Relaxed point defects in CdGeN2 (Pna21)

Each is one defect in a periodic cell, named by the atoms that it adds and removes. Nearby atoms may have rearranged, and its site needn't be the most stable one. Unless it was free, the lattice is the bulk crystal's, which may come from another functional.

Cd in place of one N atom (Cd17Ge16N31, charge +3), loosely relaxed in r2SCAN:
64
Lattice="-5.6129 -6.8921 5.4257 5.6129 -6.8921 5.4257 -5.6129 6.8921 5.4257" pbc="T T T"
N 0.634 -2.288 2.224
N -2.124 -1.024 2.233
Ge -0.345 -0.789 2.776
N -3.089 -2.812 4.559
N -0.279 -0.633 4.631
N -3.497 -5.857 4.891
N 2.155 -5.844 4.904
N -0.663 -4.555 4.931
N -3.485 1.063 4.909
Cd 0.42 -2.626 5.322
Ge 0.362 -6.048 5.401
Ge -2.442 -4.327 5.365
Ge 3.138 -4.344 5.378
Cd -5.17 -2.559 5.376
Cd -2.413 -0.839 5.354
Ge -5.272 0.862 5.399
Ge -2.512 2.551 5.437
Cd -5.185 4.291 5.424
Cd -4.68 -5.684 7.035
N -2.75 -4.262 7.242
N 3.056 -4.108 7.228
N -5.385 0.648 7.248
N 0.247 -6.244 7.251
N -2.636 2.766 7.278
N 0.72 -9.245 7.628
N -2.112 -8.035 7.585
N -5.025 -2.384 7.621
N 0.6 -2.43 7.553
N -2.245 -1.181 7.559
N -7.804 -1.131 7.683
Ge -0.467 -0.995 8.005
Ge -3.197 -9.472 8.124
Ge 2.502 -9.445 8.146
Ge -0.308 -7.79 8.098
Cd 2.339 -6.037 8.098
Cd -0.431 -4.3 8.074
Ge -3.24 -2.65 8.113
Ge -6.002 -0.857 8.125
Cd -3.277 0.779 8.092
Cd -5.99 2.616 8.117
Cd -6.296 -4.023 8.376
Cd -2.602 -6.155 8.583
N -0.326 -7.528 9.948
N -0.352 -0.742 9.853
N -3.095 -9.714 9.961
N -8.728 -2.84 9.953
N -3.083 -2.808 9.959
N -5.905 -0.654 9.967
N -0.646 -11.395 10.33
N -0.663 -4.528 10.311
N -6.277 -4.51 10.503
N -3.422 -5.818 10.562
Cd -5.135 -2.544 10.828
Cd -7.988 -0.907 10.782
Cd -2.384 -0.859 10.843
Cd -2.345 -7.88 10.91
Ge -5.247 -6.019 10.914
Ge -2.419 -4.258 10.889
N -2.47 -4.052 12.727
N -5.38 -6.262 12.805
Cd -3.121 -6.052 13.347
Cd -6.132 -4.149 13.335
Ge -3.25 -9.502 13.534
Ge -5.29 -5.977 15.339

Cd in place of one N atom (Cd17Ge16N31, charge +5), loosely relaxed in r2SCAN:
64
Lattice="-5.6129 -6.8921 5.4257 5.6129 -6.8921 5.4257 -5.6129 6.8921 5.4257" pbc="T T T"
N 0.658 -2.261 2.215
N -2.149 -1.042 2.257
Ge -0.482 -1.088 2.962
N -3.074 -2.801 4.551
N -0.261 -0.623 4.701
N -3.472 -5.838 4.85
N 2.189 -5.862 4.927
N -0.615 -4.547 4.881
N -3.487 1.055 4.904
Ge -2.388 -4.329 5.304
Cd -5.186 -2.484 5.303
Ge 0.383 -6.057 5.379
Ge 3.181 -4.372 5.408
Cd 0.49 -2.679 5.386
Cd -2.457 -0.832 5.394
Ge -5.275 0.863 5.39
Cd -5.151 4.286 5.398
Ge -2.542 2.535 5.473
Cd -4.796 -5.04 6.737
N 0.244 -6.244 7.221
N -2.722 -4.245 7.214
N -5.372 0.612 7.232
N 3.107 -4.132 7.256
N -2.685 2.748 7.308
N 0.676 -9.227 7.647
N -2.151 -8.03 7.579
N 0.596 -2.488 7.577
N -5.017 -2.431 7.59
N -2.237 -1.183 7.566
N -7.792 -1.169 7.651
Ge -0.47 -1.071 8.04
Ge 2.442 -9.477 8.141
Ge -0.357 -7.749 8.087
Cd 2.308 -6.03 8.101
Cd -0.464 -4.365 8.11
Ge -3.231 -2.64 8.122
Ge -5.996 -0.886 8.105
Cd -3.289 0.762 8.128
Cd -5.988 2.568 8.066
Ge -3.174 -9.479 8.158
Cd -2.889 -6.181 8.431
Cd -6.362 -3.919 8.572
N -0.348 -7.499 9.925
N -0.314 -0.763 9.872
N -5.905 -0.659 9.945
N -3.045 -9.735 9.984
N -8.67 -2.848 9.95
N -3.075 -2.801 9.958
N -0.646 -4.511 10.34
N -0.575 -11.493 10.438
N -3.439 -5.814 10.51
N -6.278 -4.519 10.635
Cd -7.998 -0.887 10.776
Cd -2.328 -0.855 10.841
Cd -2.352 -7.843 10.876
Ge -2.414 -4.264 10.861
Cd -5.1 -2.494 10.85
Ge -5.217 -5.997 10.993
N -2.482 -4.049 12.701
N -5.345 -6.283 12.932
Cd -2.978 -6.069 13.35
Cd -6.175 -4.101 13.281
Ge -3.245 -9.521 13.532
Ge -5.221 -6.013 15.101

Cd in place of one N atom (Cd17Ge16N31, charge -1), loosely relaxed in r2SCAN:
64
Lattice="-5.6129 -6.8921 5.4257 5.6129 -6.8921 5.4257 -5.6129 6.8921 5.4257" pbc="T T T"
N 0.646 -2.379 2.212
N -2.128 -1.034 2.17
Ge -0.34 -0.894 2.692
N -2.943 -2.762 4.486
N -0.253 -0.607 4.528
N 2.129 -5.817 4.925
N -0.599 -4.465 4.891
N -3.417 1.056 4.947
N -3.445 -5.713 5
Ge -5.24 -5.987 5.402
Ge 0.343 -5.971 5.422
Ge 3.15 -4.32 5.371
Cd 0.444 -2.559 5.41
Ge -5.224 0.83 5.438
Ge -2.451 2.591 5.424
Cd -5.163 4.293 5.403
Ge -2.365 -4.251 5.451
Cd -2.341 -0.869 5.453
N -5.282 -6.29 7.247
N 2.976 -4.072 7.229
N 0.295 -6.239 7.252
N -2.202 -4.151 7.299
Cd -5.173 -2.656 7.328
N -5.386 0.647 7.287
N -2.615 2.779 7.26
N 0.66 -9.241 7.63
N -2.191 -7.979 7.63
N 0.641 -2.357 7.63
N -2.063 -1.074 7.676
Ge -3.184 -9.473 8.135
Ge 2.502 -9.437 8.068
Ge -0.403 -7.723 8.068
Cd 2.293 -6.102 8.126
Cd -3.197 -5.97 8.087
Ge -0.297 -0.835 8.131
Cd -3.284 0.77 8.122
Cd -6.03 2.6 8.109
Cd -6.418 -4.742 8.241
Cd -0.234 -4.309 8.2
Ge -2.959 -2.664 8.175
Ge -6.26 -0.766 8.213
N -0.304 -7.483 9.907
N -3.078 -9.672 9.978
N -8.678 -2.806 9.957
N -0.151 -0.656 9.979
N -2.903 -2.773 10.064
N -6.019 -0.557 10.071
N -0.772 -11.589 10.155
Cd 0.414 -9.614 10.244
N -3.4 -5.793 10.332
N -6.227 -4.489 10.402
N -0.57 -4.54 10.4
Cd -5.091 -2.508 10.692
Ge -5.18 -6.015 10.825
Cd -8.085 -0.822 10.843
Cd -2.289 -0.775 10.771
Cd -2.321 -7.75 10.875
Ge -2.362 -4.326 10.866
N -5.353 -6.219 12.647
N -2.497 -4.08 12.693
N -2.46 -7.748 13.138
Cd -6.121 -4.297 13.375
Ge -3.197 -9.403 13.543
Cd -3.38 -5.842 13.634

Cd in place of one N atom (Cd17Ge16N31, charge -3), loosely relaxed in r2SCAN:
64
Lattice="-5.6129 -6.8921 5.4257 5.6129 -6.8921 5.4257 -5.6129 6.8921 5.4257" pbc="T T T"
N 0.646 -2.379 2.22
N -2.142 -1.046 2.167
Ge -0.354 -0.907 2.703
N -2.949 -2.77 4.451
N -0.246 -0.633 4.549
N 2.149 -5.813 4.867
N -0.575 -4.458 4.88
N -3.447 1.061 4.938
N -3.429 -5.703 5.014
Ge -5.233 -5.962 5.428
Ge 0.367 -5.984 5.381
Ge 3.154 -4.317 5.367
Ge -2.345 -4.236 5.437
Cd 0.472 -2.564 5.446
Cd -2.366 -0.872 5.441
Ge -5.254 0.878 5.402
Cd -5.149 4.312 5.403
Ge -2.466 2.572 5.454
N -5.3 -6.362 7.233
N 0.317 -6.252 7.21
N 2.835 -4.127 7.191
N -5.424 0.802 7.244
N -2.143 -4.102 7.271
N -2.63 2.796 7.286
Cd -5.118 -2.708 7.411
N 0.629 -9.23 7.588
N -2.217 -7.937 7.615
N -1.956 -0.989 7.649
N 0.697 -2.314 7.656
Ge 2.456 -9.432 8.038
Ge -0.417 -7.71 8.034
Ge -3.185 -9.447 8.136
Cd 2.327 -6.103 8.129
Cd -3.262 -5.868 8.056
Cd -0.173 -4.299 8.146
Ge -2.902 -2.561 8.09
Ge -0.215 -0.791 8.15
Ge -6.139 -0.728 8.094
Cd -3.306 0.762 8.069
Cd -6.074 2.67 8.112
Cd -6.354 -4.683 8.272
N -0.329 -7.442 9.872
N -3.061 -9.653 9.975
N -8.669 -2.819 9.964
N -2.889 -2.722 10.002
N -0.126 -0.627 9.994
N -6.009 -0.54 9.991
N -0.743 -11.54 10.164
Cd 0.413 -9.537 10.319
N -3.408 -5.771 10.306
N -0.585 -4.494 10.333
N -6.279 -4.57 10.546
Cd -5.135 -2.577 10.525
Ge -2.377 -4.283 10.809
Cd -8.047 -0.824 10.811
Cd -2.274 -0.761 10.766
Cd -2.332 -7.716 10.858
Ge -5.177 -6.032 10.852
N -2.526 -4.056 12.641
N -5.22 -6.198 12.688
N -2.376 -7.781 13.115
Cd -6.108 -4.295 13.359
Ge -3.131 -9.428 13.536
Cd -3.257 -5.859 13.646

Cd in place of one N atom (Cd17Ge16N31, charge +2, atomic moments summing to 0.7 μB), loosely relaxed in r2SCAN:
64
Lattice="-5.6129 -6.8921 5.4257 5.6129 -6.8921 5.4257 -5.6129 6.8921 5.4257" pbc="T T T"
N 0.646 -2.403 2.232
N -2.128 -1.086 2.216
Ge -0.349 -0.922 2.791
N -3.103 -2.81 4.553
N -0.288 -0.712 4.617
N 2.164 -5.83 4.947
N -0.659 -4.545 4.938
N -3.471 1.063 4.921
N -3.522 -5.809 4.962
Ge 0.361 -6.036 5.422
Ge -2.448 -4.316 5.396
Cd 0.459 -2.658 5.386
Cd -5.183 -2.562 5.397
Cd -2.413 -0.855 5.377
Ge -5.259 0.873 5.411
Ge -2.497 2.559 5.417
Cd -5.203 4.38 5.399
Ge 3.143 -4.341 5.499
Cd -4.999 -5.954 6.822
N 0.238 -6.249 7.268
N -2.623 -4.165 7.262
N 2.967 -4.123 7.337
N -5.369 0.644 7.259
N -2.576 2.75 7.271
N 0.694 -9.219 7.603
N -2.144 -8.042 7.617
N 0.591 -2.43 7.615
N -2.237 -1.127 7.587
N -4.993 -2.356 7.655
N -7.79 -1.146 7.663
Ge -0.448 -0.962 8.016
Ge -3.175 -9.52 8.145
Ge 2.465 -9.478 8.135
Ge -0.349 -7.779 8.118
Cd 2.336 -6.101 8.118
Cd -0.442 -4.314 8.114
Ge -3.209 -2.616 8.125
Ge -5.996 -0.853 8.135
Cd -3.27 0.812 8.13
Cd -6.041 2.575 8.125
Cd -6.255 -4.039 8.282
Cd -2.826 -6.089 8.353
N -0.282 -0.548 9.83
N -3.045 -9.737 9.99
N -0.297 -7.53 9.966
N -8.726 -2.801 10.004
N -3.046 -2.784 9.974
N -5.925 -0.632 9.979
N -3.408 -5.822 10.434
N -6.261 -4.522 10.443
N -0.631 -4.498 10.357
Ge -5.227 -6.063 10.797
Cd -5.115 -2.521 10.781
Cd -8.015 -0.85 10.803
Cd -2.301 -0.825 10.82
N -0.606 -11.459 10.892
Cd -2.35 -7.825 10.863
Ge -2.415 -4.28 10.861
N -5.307 -6.358 12.628
N -2.525 -4.094 12.707
Cd -6.037 -4.202 13.14
Cd -3.132 -6.09 13.374
Ge -3.26 -9.484 13.589
Ge -5.299 -5.676 15.108

Cd in place of one N atom (Cd17Ge16N31, charge +4, atomic moments summing to 0.7 μB), loosely relaxed in r2SCAN:
64
Lattice="-5.6129 -6.8921 5.4257 5.6129 -6.8921 5.4257 -5.6129 6.8921 5.4257" pbc="T T T"
N 0.641 -2.259 2.248
N -2.123 -1.009 2.264
Ge -0.376 -0.837 2.857
N -3.09 -2.804 4.559
N -0.256 -0.611 4.704
N -3.506 -5.854 4.838
N 2.17 -5.853 4.915
N -0.659 -4.549 4.91
N -3.478 1.06 4.916
Ge -2.45 -4.342 5.336
Cd 0.449 -2.656 5.343
Ge 0.367 -6.042 5.393
Ge 3.179 -4.37 5.396
Cd -5.186 -2.569 5.362
Cd -2.429 -0.838 5.361
Ge -5.268 0.862 5.402
Cd -5.163 4.301 5.424
Ge -2.523 2.549 5.453
Cd -4.894 -5.614 6.782
N 0.243 -6.23 7.239
N -2.77 -4.274 7.217
N 3.106 -4.126 7.248
N -5.384 0.642 7.253
N -2.669 2.758 7.296
N -2.245 -1.201 7.549
N 0.714 -9.198 7.629
N -2.137 -8.021 7.596
N 0.609 -2.479 7.556
N -5.029 -2.4 7.616
N -7.79 -1.157 7.658
Ge -0.479 -1.082 8.036
Ge -3.187 -9.47 8.15
Ge -0.336 -7.744 8.108
Cd 2.314 -6.024 8.104
Cd -0.487 -4.338 8.092
Ge -3.251 -2.666 8.1
Ge -5.996 -0.873 8.121
Cd -3.279 0.76 8.111
Cd -5.98 2.613 8.101
Ge 2.487 -9.438 8.153
Cd -2.85 -6.156 8.488
Cd -6.276 -4.009 8.462
N -3.069 -2.804 9.946
N -0.327 -0.747 9.863
N -3.062 -9.735 9.978
N -0.313 -7.528 9.954
N -8.699 -2.838 9.957
N -5.916 -0.646 9.962
N -0.64 -4.513 10.332
N -0.581 -11.493 10.424
N -3.419 -5.814 10.574
N -6.265 -4.5 10.592
Cd -5.103 -2.497 10.828
Cd -8 -0.887 10.783
Cd -2.342 -0.851 10.85
Cd -2.335 -7.865 10.878
Ge -2.402 -4.251 10.871
Ge -5.222 -5.989 10.996
N -2.466 -4.025 12.711
N -5.364 -6.269 12.945
Cd -2.964 -6.052 13.333
Cd -6.173 -4.037 13.287
Ge -3.233 -9.521 13.535
Ge -5.248 -5.982 15.024

Cd in place of one N atom (Cd17Ge16N31, charge -2, atomic moments summing to 0.6 μB), loosely relaxed in r2SCAN:
64
Lattice="-5.6129 -6.8921 5.4257 5.6129 -6.8921 5.4257 -5.6129 6.8921 5.4257" pbc="T T T"
N 0.651 -2.373 2.209
N -2.129 -1.033 2.16
Ge -0.342 -0.894 2.692
N -2.941 -2.759 4.46
N -0.244 -0.611 4.533
N 2.145 -5.81 4.888
N -0.581 -4.456 4.878
N -3.427 1.065 4.941
N -3.431 -5.701 5
Ge -5.229 -5.966 5.411
Ge 0.36 -5.972 5.394
Ge 3.154 -4.312 5.365
Ge -2.349 -4.237 5.436
Cd 0.462 -2.554 5.421
Cd -2.349 -0.865 5.44
Ge -5.235 0.859 5.416
Ge -2.453 2.589 5.433
Cd -5.151 4.311 5.395
N -5.286 -6.32 7.236
N 0.31 -6.239 7.224
N 2.904 -4.101 7.207
N -2.169 -4.118 7.278
N -5.403 0.73 7.262
N -2.614 2.795 7.268
Cd -5.14 -2.696 7.376
N 0.651 -9.227 7.6
N -2.201 -7.951 7.615
N 0.674 -2.326 7.636
N -1.997 -1.016 7.654
Ge 2.487 -9.427 8.045
Ge -0.407 -7.709 8.044
Ge -3.18 -9.453 8.13
Cd 2.313 -6.1 8.126
Cd -3.222 -5.913 8.062
Ge -2.921 -2.594 8.117
Ge -0.245 -0.799 8.133
Ge -6.195 -0.749 8.145
Cd -3.29 0.774 8.087
Cd -6.047 2.642 8.102
Cd -6.389 -4.705 8.245
Cd -0.198 -4.297 8.165
N -0.313 -7.456 9.883
N -3.066 -9.656 9.971
N -8.669 -2.805 9.953
N -2.895 -2.74 10.018
N -0.132 -0.631 9.98
N -6.006 -0.546 10.022
N -0.748 -11.549 10.164
Cd 0.421 -9.562 10.281
N -3.4 -5.772 10.308
N -0.572 -4.51 10.359
N -6.249 -4.518 10.463
Cd -5.104 -2.532 10.617
Ge -5.174 -6.012 10.83
Ge -2.364 -4.295 10.825
Cd -8.061 -0.816 10.818
Cd -2.275 -0.762 10.761
Cd -2.326 -7.724 10.856
N -5.277 -6.194 12.661
N -2.505 -4.06 12.656
N -2.413 -7.76 13.115
Cd -6.108 -4.287 13.37
Ge -3.161 -9.411 13.531
Cd -3.308 -5.843 13.632

Cd in place of one Ge atom (Cd17Ge15N32, charge -2), relaxed in r2SCAN:
64
Lattice="-5.6129 -6.8921 5.4257 5.6129 -6.8921 5.4257 -5.6129 6.8921 5.4257" pbc="T T T"
N 0.648 -2.392 2.175
Ge -0.417 -0.928 2.675
N -3.103 -2.826 4.519
N -0.399 -0.879 4.465
N 2.153 -5.79 4.89
N -0.65 -4.543 4.91
N -3.419 1.109 4.924
N -3.448 -5.831 4.95
Ge -5.256 -6.045 5.417
Ge 0.369 -6.022 5.391
Ge -2.443 -4.317 5.39
Ge 3.168 -4.308 5.409
Cd -5.164 -2.602 5.377
Cd 0.45 -2.607 5.399
Cd -2.357 -0.844 5.396
Ge -5.207 0.878 5.387
Ge -2.464 2.674 5.368
Cd -5.204 4.328 5.409
N 0.276 -6.244 7.241
N -2.524 -4.083 7.233
N 3.01 -4.089 7.25
N -5.344 0.639 7.237
N -2.564 2.812 7.24
N -5.365 -6.276 7.267
N 0.632 -9.262 7.631
N -2.153 -7.983 7.613
N 3.395 -7.985 7.567
N -4.963 -2.371 7.612
N 0.605 -2.344 7.637
N -7.764 -1.101 7.637
N -2.18 -1.075 7.654
Ge -3.185 -9.465 8.108
Ge 2.43 -9.491 8.096
Ge -0.366 -7.756 8.108
Cd 2.379 -6.053 8.12
Cd -3.268 -6.041 8.088
Cd -6.085 -4.314 8.077
Cd -0.439 -4.294 8.094
Ge -3.175 -2.588 8.109
Ge -5.972 -0.879 8.105
Cd -3.235 0.863 8.064
Cd -6.038 2.59 8.099
Ge -0.387 -0.839 8.198
N -0.194 -7.541 9.947
N -5.863 -0.638 9.95
N -3.057 -9.691 9.958
N -3.051 -2.823 9.951
N -8.802 -2.723 9.961
N -0.35 -0.67 10.058
N -6.372 -4.261 10.23
N -3.132 -5.857 10.253
N -0.53 -4.483 10.336
N -0.645 -11.414 10.397
Cd -2.316 -7.768 10.819
Cd -5.225 -5.996 10.833
Ge -2.342 -4.335 10.79
Cd -5.145 -2.59 10.816
Cd -7.958 -0.855 10.798
Cd -2.442 -0.852 10.792
N -2.5 -4.091 12.653
N -5.325 -6.201 12.988
Ge -3.218 -9.456 13.544
Cd -3.222 -6.04 13.513
Cd -6.089 -4.272 13.536

Cd in place of one Ge atom (Cd17Ge15N32, charge -1, atomic moments summing to 0.8 μB), relaxed in r2SCAN:
64
Lattice="-5.6129 -6.8921 5.4257 5.6129 -6.8921 5.4257 -5.6129 6.8921 5.4257" pbc="T T T"
N -2.216 -1.089 2.147
N 0.648 -2.398 2.167
Ge -0.414 -0.932 2.654
N -3.102 -2.819 4.522
N -0.384 -0.88 4.457
N -3.45 -5.827 4.944
N 2.152 -5.79 4.897
N -0.653 -4.542 4.91
N -3.415 1.086 4.924
Ge -5.255 -6.041 5.412
Ge 0.366 -6.022 5.395
Ge -2.446 -4.315 5.391
Ge 3.167 -4.307 5.407
Cd -5.167 -2.599 5.379
Cd 0.444 -2.624 5.41
Cd -2.356 -0.863 5.401
Ge -5.208 0.869 5.395
Ge -2.465 2.636 5.397
Cd -5.185 4.317 5.397
N 0.271 -6.244 7.245
N -2.529 -4.081 7.234
N -5.346 0.642 7.242
N -5.363 -6.276 7.263
N 3.025 -4.091 7.251
N -2.555 2.802 7.255
N 0.629 -9.258 7.635
N -2.16 -7.985 7.616
N -4.971 -2.368 7.617
N 0.612 -2.347 7.648
N -7.774 -1.09 7.636
N -2.177 -1.075 7.651
Ge -3.187 -9.469 8.112
Ge 2.426 -9.483 8.1
Ge -0.372 -7.754 8.109
Cd 2.372 -6.051 8.112
Cd -3.263 -6.044 8.055
Cd -6.075 -4.312 8.057
Cd -0.444 -4.296 8.085
Ge -3.179 -2.583 8.106
Ge -5.978 -0.873 8.107
Cd -3.242 0.856 8.079
Cd -6.042 2.588 8.104
Ge -0.388 -0.845 8.196
N -3.07 -9.684 9.965
N -0.225 -7.537 9.954
N -8.756 -2.757 9.96
N -3.055 -2.804 9.952
N -5.875 -0.635 9.953
N -0.327 -0.677 10.054
N -3.141 -5.823 10.231
N -6.351 -4.26 10.236
N -0.538 -4.493 10.331
N -0.646 -11.413 10.394
Cd -2.322 -7.764 10.82
Cd -5.22 -6.024 10.822
Ge -2.344 -4.294 10.802
Cd -5.135 -2.559 10.824
Cd -7.965 -0.85 10.8
Cd -2.426 -0.838 10.794
N -2.509 -4.087 12.657
N -5.338 -6.202 12.959
Ge -3.207 -9.461 13.535
Cd -3.229 -6.031 13.519
Cd -6.079 -4.267 13.549

Ge in place of one N atom (Cd16Ge17N31, charge +3), loosely relaxed in r2SCAN:
64
Lattice="-5.6129 -6.8921 5.4257 5.6129 -6.8921 5.4257 -5.6129 6.8921 5.4257" pbc="T T T"
N 0.637 -2.405 2.225
N -2.163 -1.048 2.241
Ge -0.353 -0.913 2.699
N -3.095 -2.742 4.535
N -0.242 -0.614 4.538
N -3.44 -5.78 4.946
N 2.117 -5.8 4.911
N -3.437 1.085 4.924
N -0.672 -4.466 5
Ge -5.235 -6.031 5.393
Ge 0.34 -5.989 5.407
Ge -2.475 -4.265 5.369
Ge 3.142 -4.314 5.377
Cd 0.472 -2.55 5.39
Cd -2.337 -0.821 5.367
Ge -5.23 0.875 5.395
Ge -2.456 2.595 5.428
Cd -5.147 4.302 5.416
N -5.306 -6.317 7.233
N 0.176 -6.185 7.247
N 2.979 -4.145 7.229
N -2.904 -3.902 7.244
Ge -4.793 -3.124 7.242
N -5.337 0.66 7.252
N -2.55 2.816 7.259
N -2.209 -7.956 7.612
N 0.653 -2.353 7.629
N -7.739 -1.139 7.614
N -2.02 -0.924 7.613
N 0.619 -9.23 7.684
Ge -3.182 -9.465 8.129
Ge 2.453 -9.445 8.089
Ge -0.437 -7.708 8.081
Cd 2.229 -6.104 8.114
Cd -3.249 -6.042 8.113
Cd -0.375 -4.26 8.138
Ge -0.232 -0.799 8.134
Cd -3.258 0.905 8.118
Ge -6.003 -0.781 8.16
Cd -6.043 2.609 8.153
Cd -6.438 -4.77 8.271
Ge -2.835 -2.351 8.352
N -0.309 -7.488 9.936
N -3.053 -9.666 9.973
N -8.677 -2.804 9.96
N -0.22 -0.663 9.978
N -5.911 -0.633 9.993
N -3.008 -2.714 10.117
N -0.717 -11.519 10.231
Cd 0.281 -9.56 10.233
N -3.399 -5.759 10.32
N -0.617 -4.509 10.344
N -6.229 -4.51 10.425
Cd -2.375 -7.715 10.818
Ge -5.165 -6.025 10.833
Cd -5.179 -2.569 10.839
Cd -8.022 -0.858 10.811
Ge -2.386 -4.305 10.88
Cd -2.298 -0.716 10.893
N -5.176 -6.233 12.676
N -2.51 -4.084 12.717
Cd -6.079 -4.368 13.394
Ge -3.169 -9.503 13.547
Cd -3.145 -6.037 13.562

Ge in place of one N atom (Cd16Ge17N31, charge +5), loosely relaxed in r2SCAN:
64
Lattice="-5.6129 -6.8921 5.4257 5.6129 -6.8921 5.4257 -5.6129 6.8921 5.4257" pbc="T T T"
N 0.668 -2.269 2.25
N -2.115 -1.007 2.246
Ge -0.416 -0.974 2.915
N -3.085 -2.795 4.532
N -0.249 -0.627 4.705
N 2.206 -5.843 4.935
N -0.635 -4.535 4.901
N -3.486 1.072 4.911
N -3.609 -5.834 5.035
Ge -2.402 -4.301 5.302
Cd -5.162 -2.486 5.35
Ge 0.392 -6.032 5.392
Ge 3.232 -4.376 5.45
Cd 0.524 -2.668 5.361
Cd -2.441 -0.82 5.366
Ge -5.271 0.873 5.409
Cd -5.163 4.306 5.435
Ge -2.527 2.556 5.456
Ge -4.693 -5.287 6.597
N -2.982 -4.279 7.13
N 0.233 -6.214 7.234
N 3.127 -4.119 7.285
N -5.379 0.633 7.254
N -2.655 2.742 7.306
N -2.252 -1.224 7.536
N 0.703 -9.178 7.62
N -2.145 -8.02 7.602
N 0.614 -2.502 7.563
N -5.074 -2.402 7.62
N -7.82 -1.134 7.689
Ge -0.493 -1.125 8.035
Ge 2.468 -9.43 8.132
Ge -0.352 -7.727 8.102
Cd 2.313 -6.023 8.106
Cd -0.443 -4.359 8.137
Ge -3.296 -2.648 8.099
Ge -6.017 -0.869 8.132
Cd -3.277 0.753 8.124
Cd -5.987 2.598 8.083
Ge -3.161 -9.487 8.164
Cd -6.223 -4.147 8.433
Cd -2.943 -6.199 8.479
N -0.324 -7.499 9.944
N -3.091 -2.809 9.934
N -0.346 -0.772 9.856
N -2.989 -9.758 9.99
N -8.711 -2.826 9.984
N -5.92 -0.621 9.967
N -0.654 -4.504 10.343
N -0.465 -11.532 10.561
N -3.426 -5.824 10.574
N -6.269 -4.504 10.592
Cd -5.128 -2.491 10.806
Cd -7.995 -0.882 10.799
Cd -2.349 -0.863 10.838
Cd -2.318 -7.869 10.892
Ge -2.419 -4.25 10.858
Ge -5.229 -5.988 10.988
N -2.486 -4.024 12.705
N -5.372 -6.286 12.96
Cd -6.153 -4.032 13.24
Cd -2.986 -6.046 13.252
Ge -3.221 -9.525 13.565
Ge -5.271 -6.028 14.988

Ge in place of one N atom (Cd16Ge17N31, charge -1), loosely relaxed in r2SCAN:
64
Lattice="-5.6129 -6.8921 5.4257 5.6129 -6.8921 5.4257 -5.6129 6.8921 5.4257" pbc="T T T"
N 0.638 -2.374 2.218
N -2.158 -1.063 2.192
Ge -0.366 -0.893 2.699
N -3.004 -2.793 4.48
N -0.261 -0.642 4.547
N 2.152 -5.819 4.897
N -0.601 -4.483 4.905
N -3.445 1.05 4.948
N -3.441 -5.752 4.984
Cd -5.197 -2.635 5.056
Ge -5.243 -6 5.411
Ge 0.366 -5.995 5.404
Ge -2.384 -4.272 5.426
Ge 3.164 -4.321 5.381
Cd 0.459 -2.575 5.423
Cd -2.365 -0.885 5.424
Ge -5.249 0.85 5.41
Ge -2.461 2.565 5.447
Cd -5.161 4.289 5.402
N -5.326 -6.31 7.244
N 0.294 -6.247 7.237
N 2.941 -4.117 7.222
N -2.306 -4.119 7.275
N -5.401 0.729 7.262
N -2.605 2.787 7.283
Ge -5.113 -2.633 7.467
N 0.632 -9.246 7.59
N -2.204 -7.963 7.624
N 0.656 -2.352 7.648
N -2.054 -1.046 7.652
Ge -3.191 -9.464 8.135
Ge 2.444 -9.456 8.067
Ge -0.404 -7.735 8.058
Cd 2.33 -6.082 8.131
Cd -3.252 -5.968 8.081
Cd -0.292 -4.311 8.141
Ge -2.972 -2.599 8.149
Ge -0.29 -0.836 8.143
Ge -6.132 -0.745 8.145
Cd -3.286 0.79 8.09
Cd -6.06 2.637 8.116
Cd -6.284 -4.595 8.241
N -0.315 -7.488 9.896
N -3.067 -9.672 9.979
N -8.676 -2.822 9.967
N -2.938 -2.764 10.024
N -0.189 -0.655 9.99
N -5.974 -0.576 10.01
N -0.711 -11.51 10.219
N -3.43 -5.791 10.328
N -0.601 -4.527 10.354
N -6.271 -4.557 10.481
Cd -5.139 -2.579 10.654
Cd -2.349 -7.733 10.843
Ge -2.391 -4.316 10.838
Cd -8.041 -0.845 10.823
Cd -2.311 -0.793 10.802
Ge -5.208 -6.042 10.856
N -5.294 -6.229 12.693
N -2.524 -4.082 12.673
N -2.327 -7.85 13.098
Cd -6.095 -4.293 13.418
Ge -3.172 -9.452 13.543
Cd -3.284 -5.928 13.605

Ge in place of one N atom (Cd16Ge17N31, charge +2, atomic moments summing to 0.8 μB), loosely relaxed in r2SCAN:
64
Lattice="-5.6129 -6.8921 5.4257 5.6129 -6.8921 5.4257 -5.6129 6.8921 5.4257" pbc="T T T"
N 0.653 -2.38 2.201
N -2.151 -1.058 2.206
Ge -0.349 -0.901 2.686
N -3.042 -2.77 4.54
N -0.253 -0.624 4.528
N 2.147 -5.827 4.924
N -0.617 -4.489 4.927
N -3.436 1.078 4.932
N -3.436 -5.764 4.951
Ge -5.23 -6.028 5.392
Ge 0.365 -5.99 5.425
Ge -2.399 -4.283 5.409
Ge 3.148 -4.324 5.378
Cd 0.46 -2.564 5.393
Cd -2.338 -0.834 5.39
Ge -5.232 0.872 5.414
Ge -2.456 2.595 5.421
Cd -5.158 4.291 5.396
N -5.298 -6.307 7.229
N 2.986 -4.108 7.231
N 0.258 -6.231 7.264
N -2.414 -4.091 7.276
N -5.354 0.708 7.27
N -2.575 2.795 7.258
Ge -5.125 -2.675 7.404
N -2.188 -7.962 7.646
N 0.642 -2.36 7.627
N -7.885 -1.012 7.645
N -2.073 -1.011 7.629
N 0.634 -9.251 7.679
Ge -3.178 -9.469 8.13
Ge 2.466 -9.449 8.095
Ge -0.407 -7.73 8.101
Cd 2.296 -6.094 8.118
Cd -3.237 -6.007 8.096
Cd -0.331 -4.299 8.141
Ge -0.288 -0.833 8.125
Cd -3.258 0.843 8.119
Cd -6.044 2.645 8.124
Cd -6.365 -4.71 8.222
Ge -2.9 -2.55 8.193
Ge -6.132 -0.674 8.2
N -3.06 -9.68 9.973
N -0.28 -7.525 9.97
N -8.671 -2.792 9.964
N -3.018 -2.768 10.024
N -0.213 -0.662 9.969
N -5.958 -0.6 10.033
N -0.712 -11.521 10.234
Cd 0.364 -9.612 10.308
N -3.413 -5.787 10.328
N -6.231 -4.5 10.405
N -0.618 -4.524 10.352
Cd -2.374 -7.731 10.816
Ge -5.187 -6.029 10.82
Cd -5.156 -2.547 10.813
Cd -2.309 -0.796 10.824
Ge -2.4 -4.316 10.854
Cd -8.05 -0.842 10.852
N -5.28 -6.238 12.66
N -2.514 -4.077 12.691
Cd -6.102 -4.342 13.404
Ge -3.191 -9.462 13.551
Cd -3.271 -5.948 13.575
